Relaxed structures from a DFT study of a free-standing 0.7 nm thick (110) film of Ta (Im-3m); 3 atomic layers, with 6.5 O atoms/nm² adsorbed in an ordered layer on the top face

They can include metastable forms, forms that only their symmetry keeps from distorting, and reference structures, such as a clean host or a free molecule. Many lattices were held, and may come from another functional.

A film (1 O and 6 Ta atoms), relaxed in PBEsol:
7
Lattice="1.9103 2.7016 0 -3.8206 2.7016 0 0 0 19.7" pbc="T T F"
Ta -3.711 2.71 7.695
Ta -0.866 2.724 7.684
Ta -1.789 1.349 9.899
Ta -2.731 4.04 9.886
Ta -3.622 2.642 12.083
Ta -0.728 2.621 12.274
O -1.086 0.849 13.346

A film (1 O and 6 Ta atoms), relaxed in r2SCAN:
7
Lattice="1.9103 2.7016 0 -3.8206 2.7016 0 0 0 19.7" pbc="T T F"
Ta -0.926 2.644 7.563
Ta -1.871 5.338 7.565
Ta -2.852 4.006 9.816
Ta 0.001 4.015 9.781
Ta -1.008 2.702 12.009
Ta 1.826 2.724 12.219
O 0.25 1.812 13.3
